Relaxed structures: P21/m MoTe2(001) on Fm-3m CaSe(100)

7 cells of MoTe2(001) on 9 of CaSe(100), with [130] along [011]; the film is strained by +3.6% and −1.8% in the plane and −1.0% along its normal. The learned potential PET-MAD placed the film on the substrate, for up to three pairs of terminations. DFT then relaxed up to 6 Å on each side of the interface, with the rest of the substrate held and the rest of the film rigid, and the same atoms of each slab alone.

The interface (63 Ca, 28 Mo, 63 Se and 56 Te atoms), relaxed in r2SCAN+rVV10:
210
Lattice="-12.5591 0 0 -4.1864 -12.5591 0 0 0 46.08" pbc="T T F"
Se -14.652 -10.467 7.094
Se -10.466 -10.467 7.094
Se -6.279 -10.467 7.094
Se -10.466 -6.28 7.094
Se -6.279 -6.28 7.094
Se -2.093 -6.28 7.094
Se -10.466 -2.094 7.094
Se -6.279 -2.094 7.094
Se -2.093 -2.094 7.094
Ca -12.559 -8.374 7.206
Ca -8.372 -8.374 7.206
Ca -4.186 -8.374 7.206
Ca -12.558 -4.187 7.206
Ca -8.372 -4.187 7.206
Ca -4.186 -4.187 7.206
Ca -8.372 -0.001 7.206
Ca -4.186 -0.001 7.206
Ca 0.001 -0.001 7.206
Ca -14.652 -10.466 10.059
Ca -10.466 -10.466 10.059
Ca -6.279 -10.466 10.059
Se -12.561 -8.373 10.101
Se -8.374 -8.373 10.101
Se -4.188 -8.373 10.101
Ca -10.466 -6.28 10.059
Ca -6.279 -6.28 10.059
Ca -2.093 -6.28 10.059
Se -12.561 -4.187 10.101
Se -8.374 -4.187 10.101
Se -4.188 -4.187 10.101
Ca -10.466 -2.093 10.059
Ca -6.279 -2.093 10.059
Ca -2.093 -2.093 10.059
Se -8.374 -0.001 10.101
Se -4.188 -0.001 10.101
Se -0.002 -0.001 10.101
Se -14.652 -10.466 13.038
Se -10.466 -10.466 13.038
Se -6.279 -10.466 13.038
Ca -12.559 -8.373 13.038
Ca -8.373 -8.373 13.038
Ca -4.186 -8.373 13.038
Se -10.466 -6.279 13.038
Se -6.279 -6.279 13.038
Se -2.093 -6.279 13.038
Ca -12.559 -4.186 13.038
Ca -8.373 -4.186 13.038
Ca -4.186 -4.186 13.038
Se -10.466 -2.093 13.038
Se -6.279 -2.093 13.038
Se -2.093 -2.093 13.038
Ca -8.373 0 13.038
Ca -4.186 0 13.038
Ca 0 0 13.038
Ca -14.652 -10.466 15.998
Ca -10.466 -10.466 15.998
Ca -6.279 -10.466 15.998
Se -12.559 -8.373 15.998
Se -8.373 -8.373 15.998
Se -4.186 -8.373 15.998
Ca -10.466 -6.279 15.998
Ca -6.279 -6.279 15.998
Ca -2.093 -6.279 15.998
Se -12.559 -4.186 15.998
Se -8.373 -4.186 15.998
Se -4.186 -4.186 15.998
Ca -10.466 -2.093 15.998
Ca -6.279 -2.093 15.998
Ca -2.093 -2.093 15.998
Se -8.373 0 15.998
Se -4.186 0 15.998
Se 0 0 15.998
Se -14.652 -10.466 18.959
Se -10.466 -10.466 18.959
Se -6.279 -10.466 18.959
Ca -12.559 -8.373 18.959
Ca -8.373 -8.373 18.959
Ca -4.186 -8.373 18.959
Se -10.466 -6.279 18.959
Se -6.279 -6.279 18.959
Se -2.093 -6.279 18.959
Ca -12.559 -4.186 18.959
Ca -8.373 -4.186 18.959
Ca -4.186 -4.186 18.959
Se -10.466 -2.093 18.959
Se -6.279 -2.093 18.959
Se -2.093 -2.093 18.959
Ca -8.373 0 18.959
Ca -4.186 0 18.959
Ca 0 0 18.959
Se -12.562 -12.556 21.903
Ca -14.653 -10.464 21.922
Ca -10.464 -10.471 21.925
Ca -6.283 -10.465 21.883
Se -12.552 -8.379 21.895
Se -8.377 -8.367 21.889
Se -4.185 -8.369 21.903
Ca -14.645 -6.282 21.904
Ca -10.469 -6.275 21.918
Ca -6.277 -6.278 21.929
Se -12.559 -4.182 21.912
Se -8.371 -4.191 21.911
Se -4.186 -4.186 21.905
Ca -10.462 -2.098 21.919
Ca -6.285 -2.092 21.914
Ca -2.095 -2.094 21.93
Se -12.558 -0.005 21.89
Se -4.191 -0.006 21.911
Ca -12.561 -12.548 24.807
Se -6.29 -10.461 24.785
Ca -12.558 -8.382 24.791
Ca -8.374 -8.367 24.777
Ca -4.172 -8.375 24.814
Se -14.63 -6.303 24.834
Ca -12.544 -4.17 24.832
Ca -8.382 -4.206 24.824
Ca -4.185 -4.186 24.799
Ca -12.551 -0.005 24.774
Ca -4.208 -0.001 24.831
Se -14.652 -10.467 24.895
Se -10.471 -10.466 24.91
Se -10.456 -6.28 24.885
Se -6.272 -6.274 24.923
Se -10.467 -2.094 24.879
Se -6.298 -2.084 24.867
Se -2.097 -2.095 24.924
Te -12.138 -7.047 28.121
Te -8.481 -1.609 28.116
Te -15.718 -12.405 28.169
Te -6.073 -10.605 28.249
Te -9.042 -8.792 28.155
Te -2.529 -5.187 28.211
Te -5.446 -3.443 28.185
Te -9.29 -12.37 28.73
Te -12.342 -10.579 28.692
Te -15.35 -8.761 28.745
Te -8.716 -5.184 28.696
Te -11.761 -3.402 28.685
Te -5.707 -6.988 28.799
Te -2.144 -1.577 28.812
Mo -10.933 -8.473 30.049
Mo -7.936 -10.26 30.134
Mo -13.919 -6.689 30.108
Mo -7.33 -3.082 30.062
Mo -10.322 -1.308 30.06
Mo -4.926 -12.074 30.182
Mo -11.101 -5.644 30.218
Mo -4.335 -4.888 30.178
Mo -7.504 -0.259 30.244
Mo -14.701 -11.014 30.261
Mo -8.091 -7.429 30.281
Mo -1.523 -3.846 30.319
Mo -4.503 -2.06 30.317
Mo -5.119 -9.232 30.367
Te -10.311 -10.725 31.593
Te -13.273 -8.948 31.603
Te -6.72 -5.329 31.63
Te -9.697 -3.56 31.573
Te -12.646 -1.774 31.649
Te -7.306 -12.518 31.669
Te -3.688 -7.137 31.68
Te -13.527 -12.502 32.185
Te -9.96 -7.108 32.181
Te -12.895 -5.322 32.216
Te -6.374 -1.723 32.211
Te -3.916 -10.686 32.276
Te -6.974 -8.882 32.272
Te -3.34 -3.498 32.281
Te -8.514 -11.159 35.155
Te -11.505 -9.364 35.155
Te -14.495 -7.57 35.155
Te -4.926 -5.776 35.155
Te -7.916 -3.982 35.155
Te -10.907 -2.188 35.155
Te -1.338 -0.394 35.155
Te -14.809 -11.176 35.77
Te -5.24 -9.382 35.77
Te -8.23 -7.588 35.77
Te -11.221 -5.794 35.77
Te -1.652 -4 35.77
Te -4.642 -2.206 35.77
Te -7.632 -0.411 35.77
Mo -6.666 -11.464 37.089
Mo -9.656 -9.67 37.089
Mo -12.646 -7.876 37.089
Mo -3.078 -6.082 37.089
Mo -6.068 -4.287 37.089
Mo -9.058 -2.493 37.089
Mo -12.048 -0.699 37.089
Mo -9.479 -12.507 37.28
Mo -12.469 -10.712 37.28
Mo -15.46 -8.918 37.28
Mo -5.891 -7.124 37.28
Mo -8.881 -5.33 37.28
Mo -11.871 -3.536 37.28
Mo -2.302 -1.742 37.28
Te -4.327 -11.001 38.645
Te -7.317 -9.207 38.645
Te -10.307 -7.413 38.645
Te -13.298 -5.619 38.645
Te -3.729 -3.825 38.645
Te -6.719 -2.03 38.645
Te -9.709 -0.236 38.645
Te -10.619 -11.013 39.218
Te -13.609 -9.219 39.218
Te -4.04 -7.425 39.218
Te -7.031 -5.631 39.218
Te -10.021 -3.837 39.218
Te -13.011 -2.042 39.218
Te -3.442 -0.248 39.218

The strained slab of P21/m MoTe2(001) alone (28 Mo and 56 Te atoms), relaxed in r2SCAN+rVV10:
84
Lattice="-12.5591 0 0 -4.1864 -12.5591 0 0 0 24" pbc="T T F"
Te -15.62 -12.369 6.377
Te -6.049 -10.574 6.376
Te -9.04 -8.78 6.377
Te -12.03 -6.985 6.376
Te -2.461 -5.191 6.376
Te -5.453 -3.397 6.377
Te -8.442 -1.603 6.376
Te -9.289 -12.341 6.957
Te -12.279 -10.546 6.954
Te -15.268 -8.752 6.954
Te -5.701 -6.959 6.956
Te -8.69 -5.163 6.952
Te -11.682 -3.371 6.957
Te -2.112 -1.575 6.953
Mo -4.896 -12.042 8.319
Mo -7.885 -10.246 8.319
Mo -10.876 -8.453 8.319
Mo -13.865 -6.658 8.319
Mo -4.298 -4.865 8.319
Mo -7.288 -3.07 8.319
Mo -10.278 -1.276 8.319
Mo -14.642 -11.001 8.499
Mo -5.07 -9.208 8.499
Mo -8.064 -7.412 8.499
Mo -11.05 -5.621 8.499
Mo -1.488 -3.823 8.499
Mo -4.474 -2.031 8.499
Mo -7.468 -0.235 8.499
Te -7.255 -12.5 9.832
Te -10.244 -10.706 9.832
Te -13.235 -8.911 9.832
Te -3.665 -7.118 9.833
Te -6.657 -5.323 9.832
Te -9.647 -3.53 9.833
Te -12.638 -1.736 9.832
Te -13.484 -12.464 10.443
Te -3.913 -10.671 10.442
Te -6.902 -8.874 10.44
Te -9.894 -7.083 10.443
Te -12.882 -5.285 10.439
Te -3.318 -3.495 10.443
Te -6.305 -1.698 10.44
Te -8.458 -11.107 13.39
Te -11.448 -9.313 13.39
Te -14.439 -7.519 13.39
Te -4.87 -5.724 13.39
Te -7.86 -3.93 13.39
Te -10.85 -2.136 13.39
Te -1.282 -0.342 13.39
Te -14.753 -11.125 14.004
Te -5.184 -9.331 14.004
Te -8.174 -7.536 14.004
Te -11.164 -5.742 14.004
Te -1.596 -3.948 14.004
Te -4.586 -2.154 14.004
Te -7.576 -0.36 14.004
Mo -6.61 -11.412 15.324
Mo -9.6 -9.618 15.324
Mo -12.59 -7.824 15.324
Mo -3.021 -6.03 15.324
Mo -6.012 -4.236 15.324
Mo -9.002 -2.442 15.324
Mo -11.992 -0.648 15.324
Mo -9.423 -12.455 15.515
Mo -12.413 -10.661 15.515
Mo -15.403 -8.867 15.515
Mo -5.835 -7.072 15.515
Mo -8.825 -5.278 15.515
Mo -11.815 -3.484 15.515
Mo -2.246 -1.69 15.515
Te -4.271 -10.95 16.879
Te -7.261 -9.155 16.879
Te -10.251 -7.361 16.879
Te -13.241 -5.567 16.879
Te -3.673 -3.773 16.879
Te -6.663 -1.979 16.879
Te -9.653 -0.185 16.879
Te -10.563 -10.962 17.453
Te -13.553 -9.167 17.453
Te -3.984 -7.373 17.453
Te -6.974 -5.579 17.453
Te -9.965 -3.785 17.453
Te -12.955 -1.991 17.453
Te -3.386 -0.197 17.453

The interface (63 Ca, 28 Mo, 63 Se and 56 Te atoms), relaxed in r2SCAN+rVV10:
210
Lattice="-12.5591 0 0 -4.1864 -12.5591 0 0 0 46.08" pbc="T T F"
Se -14.652 -10.467 7.083
Se -10.466 -10.467 7.083
Se -6.279 -10.467 7.083
Se -10.466 -6.28 7.083
Se -6.279 -6.28 7.083
Se -2.093 -6.28 7.083
Se -10.466 -2.094 7.083
Se -6.279 -2.094 7.083
Se -2.093 -2.094 7.083
Ca -12.559 -8.374 7.195
Ca -8.372 -8.374 7.195
Ca -4.186 -8.374 7.195
Ca -12.558 -4.187 7.195
Ca -8.372 -4.187 7.195
Ca -4.186 -4.187 7.195
Ca -8.372 -0.001 7.195
Ca -4.186 -0.001 7.195
Ca 0.001 -0.001 7.195
Ca -14.652 -10.466 10.049
Ca -10.466 -10.466 10.049
Ca -6.279 -10.466 10.049
Ca -10.466 -6.28 10.049
Ca -6.279 -6.28 10.049
Ca -2.093 -6.28 10.049
Ca -10.466 -2.093 10.049
Ca -6.279 -2.093 10.049
Ca -2.093 -2.093 10.049
Se -12.561 -8.373 10.09
Se -8.374 -8.373 10.09
Se -4.188 -8.373 10.09
Se -12.561 -4.187 10.09
Se -8.374 -4.187 10.09
Se -4.188 -4.187 10.09
Se -8.374 -0.001 10.09
Se -4.188 -0.001 10.09
Se -0.002 -0.001 10.09
Se -14.652 -10.466 13.028
Se -10.466 -10.466 13.028
Se -6.279 -10.466 13.028
Ca -12.559 -8.373 13.028
Ca -8.373 -8.373 13.028
Ca -4.186 -8.373 13.028
Se -10.466 -6.279 13.028
Se -6.279 -6.279 13.028
Se -2.093 -6.279 13.028
Ca -12.559 -4.186 13.028
Ca -8.373 -4.186 13.028
Ca -4.186 -4.186 13.028
Se -10.466 -2.093 13.028
Se -6.279 -2.093 13.028
Se -2.093 -2.093 13.028
Ca -8.373 0 13.028
Ca -4.186 0 13.028
Ca 0 0 13.028
Ca -14.652 -10.466 15.988
Ca -10.466 -10.466 15.988
Ca -6.279 -10.466 15.988
Se -12.559 -8.373 15.988
Se -8.373 -8.373 15.988
Se -4.186 -8.373 15.988
Ca -10.466 -6.279 15.988
Ca -6.279 -6.279 15.988
Ca -2.093 -6.279 15.988
Se -12.559 -4.186 15.988
Se -8.373 -4.186 15.988
Se -4.186 -4.186 15.988
Ca -10.466 -2.093 15.988
Ca -6.279 -2.093 15.988
Ca -2.093 -2.093 15.988
Se -8.373 0 15.988
Se -4.186 0 15.988
Se 0 0 15.988
Se -14.652 -10.466 18.948
Se -10.466 -10.466 18.948
Se -6.279 -10.466 18.948
Ca -12.559 -8.373 18.948
Ca -8.373 -8.373 18.948
Ca -4.186 -8.373 18.948
Se -10.466 -6.279 18.948
Se -6.279 -6.279 18.948
Se -2.093 -6.279 18.948
Ca -12.559 -4.186 18.948
Ca -8.373 -4.186 18.948
Ca -4.186 -4.186 18.948
Se -10.466 -2.093 18.948
Se -6.279 -2.093 18.948
Se -2.093 -2.093 18.948
Ca -8.373 0 18.948
Ca -4.186 0 18.948
Ca 0 0 18.948
Se -12.559 -12.556 21.877
Se -8.368 -12.554 21.899
Ca -14.653 -10.461 21.907
Ca -10.464 -10.464 21.921
Ca -6.271 -10.468 21.906
Se -12.557 -8.377 21.905
Se -8.371 -8.375 21.897
Se -4.187 -8.368 21.9
Ca -14.646 -6.284 21.911
Ca -10.472 -6.278 21.894
Ca -6.282 -6.28 21.921
Se -12.564 -4.18 21.883
Se -8.374 -4.192 21.895
Se -4.181 -4.193 21.883
Ca -10.464 -2.096 21.913
Ca -6.276 -2.097 21.87
Ca -2.093 -2.088 21.915
Se -12.554 -0.003 21.894
Ca -12.564 -12.557 24.758
Ca -8.348 -12.556 24.815
Ca -12.571 -8.388 24.836
Ca -8.373 -8.374 24.794
Ca -4.172 -8.355 24.809
Se -10.488 -6.259 24.823
Ca -12.559 -4.178 24.777
Ca -8.387 -4.181 24.812
Ca -4.182 -4.194 24.772
Se -6.272 -2.103 24.77
Ca -12.551 -0.012 24.804
Se -14.643 -10.464 24.862
Se -10.46 -10.468 24.916
Se -6.256 -10.477 24.857
Se -6.287 -6.288 24.916
Se -2.098 -6.277 24.879
Se -10.464 -2.092 24.886
Se -2.084 -2.09 24.896
Te -3.942 -10.885 28.095
Te -12.838 -5.452 28.09
Te -3.373 -3.711 28.142
Te -9.255 -0.092 28.136
Te -6.958 -9.058 28.169
Te -9.86 -7.311 28.183
Te -6.32 -1.887 28.226
Te -13.203 -9.082 28.654
Te -3.693 -7.301 28.687
Te -9.609 -3.726 28.711
Te -12.629 -1.906 28.67
Te -3.116 -0.123 28.719
Te -10.245 -10.912 28.786
Te -6.685 -5.5 28.786
Mo -14.65 -11.182 30.024
Mo -5.075 -9.412 30.05
Mo -1.472 -4.021 30.024
Mo -11.044 -5.806 30.064
Mo -4.469 -2.235 30.119
Mo -7.48 -0.417 30.143
Mo -4.907 -12.229 30.237
Mo -8.055 -7.612 30.158
Mo -13.866 -6.841 30.201
Mo -10.273 -1.472 30.234
Mo -7.897 -10.435 30.311
Mo -10.878 -8.648 30.293
Mo -4.311 -5.061 30.283
Mo -7.281 -3.257 30.347
Te -15.265 -8.936 31.55
Te -9.3 -12.544 31.643
Te -12.322 -10.722 31.609
Te -5.69 -7.17 31.616
Te -8.72 -5.361 31.643
Te -11.691 -3.552 31.567
Te -2.096 -1.776 31.577
Te -15.611 -12.532 32.164
Te -6.021 -10.757 32.206
Te -12.051 -7.151 32.185
Te -2.427 -5.367 32.171
Te -8.481 -1.784 32.244
Te -9.058 -8.979 32.262
Te -5.428 -3.592 32.261
Te -10.617 -11.278 35.137
Te -13.608 -9.483 35.137
Te -4.039 -7.689 35.137
Te -7.029 -5.895 35.137
Te -10.019 -4.101 35.137
Te -13.01 -2.307 35.137
Te -3.441 -0.513 35.137
Te -4.32 -11.259 35.747
Te -7.311 -9.465 35.747
Te -10.301 -7.671 35.747
Te -13.291 -5.876 35.747
Te -3.722 -4.082 35.747
Te -6.713 -2.288 35.747
Te -9.703 -0.494 35.747
Mo -12.464 -10.971 37.074
Mo -15.454 -9.177 37.074
Mo -5.886 -7.382 37.074
Mo -8.876 -5.588 37.074
Mo -11.866 -3.794 37.074
Mo -2.297 -2 37.074
Mo -5.287 -0.206 37.074
Mo -6.657 -11.725 37.268
Mo -9.647 -9.931 37.268
Mo -12.637 -8.137 37.268
Mo -3.068 -6.343 37.268
Mo -6.059 -4.548 37.268
Mo -9.049 -2.754 37.268
Mo -12.039 -0.96 37.268
Te -14.805 -11.443 38.624
Te -5.237 -9.649 38.624
Te -8.227 -7.855 38.624
Te -11.217 -6.061 38.624
Te -1.648 -4.266 38.624
Te -4.638 -2.472 38.624
Te -7.629 -0.678 38.624
Te -8.511 -11.431 39.207
Te -11.502 -9.637 39.207
Te -14.492 -7.843 39.207
Te -4.923 -6.049 39.207
Te -7.913 -4.254 39.207
Te -10.903 -2.46 39.207
Te -1.335 -0.666 39.207

The strained slab of P21/m MoTe2(001) alone (28 Mo and 56 Te atoms), relaxed in r2SCAN+rVV10:
84
Lattice="-12.5591 0 0 -4.1864 -12.5591 0 0 0 24" pbc="T T F"
Te -3.864 -10.803 6.5
Te -6.855 -9.008 6.5
Te -9.845 -7.214 6.5
Te -12.835 -5.42 6.5
Te -3.266 -3.626 6.5
Te -6.257 -1.832 6.5
Te -9.247 -0.038 6.5
Te -10.193 -10.818 7.082
Te -13.183 -9.024 7.082
Te -3.614 -7.23 7.082
Te -6.605 -5.436 7.082
Te -9.595 -3.641 7.082
Te -12.585 -1.847 7.082
Te -3.016 -0.053 7.082
Mo -14.583 -11.126 8.438
Mo -5.014 -9.332 8.438
Mo -8.005 -7.538 8.438
Mo -10.995 -5.744 8.438
Mo -1.426 -3.95 8.438
Mo -4.416 -2.155 8.438
Mo -7.407 -0.361 8.438
Mo -4.839 -12.164 8.634
Mo -7.829 -10.37 8.634
Mo -10.819 -8.575 8.634
Mo -13.809 -6.781 8.634
Mo -4.241 -4.987 8.634
Mo -7.231 -3.193 8.634
Mo -10.221 -1.399 8.634
Te -9.236 -12.471 9.958
Te -12.227 -10.677 9.958
Te -15.217 -8.883 9.958
Te -5.648 -7.088 9.958
Te -8.638 -5.294 9.958
Te -11.629 -3.5 9.958
Te -2.06 -1.706 9.958
Te -15.551 -12.475 10.571
Te -5.982 -10.681 10.571
Te -8.973 -8.887 10.571
Te -11.963 -7.093 10.571
Te -2.394 -5.298 10.571
Te -5.384 -3.504 10.571
Te -8.374 -1.71 10.571
Te -10.474 -11.072 13.389
Te -13.464 -9.278 13.389
Te -3.896 -7.484 13.389
Te -6.886 -5.69 13.389
Te -9.876 -3.896 13.389
Te -12.866 -2.102 13.389
Te -3.297 -0.307 13.389
Te -4.177 -11.054 13.999
Te -7.167 -9.26 13.999
Te -10.158 -7.465 13.999
Te -13.148 -5.671 13.999
Te -3.579 -3.877 13.999
Te -6.569 -2.083 13.999
Te -9.559 -0.289 13.999
Mo -12.321 -10.766 15.327
Mo -15.311 -8.971 15.327
Mo -5.742 -7.177 15.327
Mo -8.732 -5.383 15.327
Mo -11.723 -3.589 15.327
Mo -2.154 -1.795 15.327
Mo -5.144 -0.001 15.327
Mo -6.513 -11.52 15.521
Mo -9.504 -9.726 15.521
Mo -12.494 -7.932 15.521
Mo -2.925 -6.138 15.521
Mo -5.915 -4.343 15.521
Mo -8.906 -2.549 15.521
Mo -11.896 -0.755 15.521
Te -14.662 -11.238 16.876
Te -5.093 -9.444 16.876
Te -8.084 -7.649 16.876
Te -11.074 -5.855 16.876
Te -1.505 -4.061 16.876
Te -4.495 -2.267 16.876
Te -7.485 -0.473 16.876
Te -8.368 -11.226 17.459
Te -11.358 -9.432 17.459
Te -14.348 -7.638 17.459
Te -4.78 -5.843 17.459
Te -7.77 -4.049 17.459
Te -10.76 -2.255 17.459
Te -1.191 -0.461 17.459
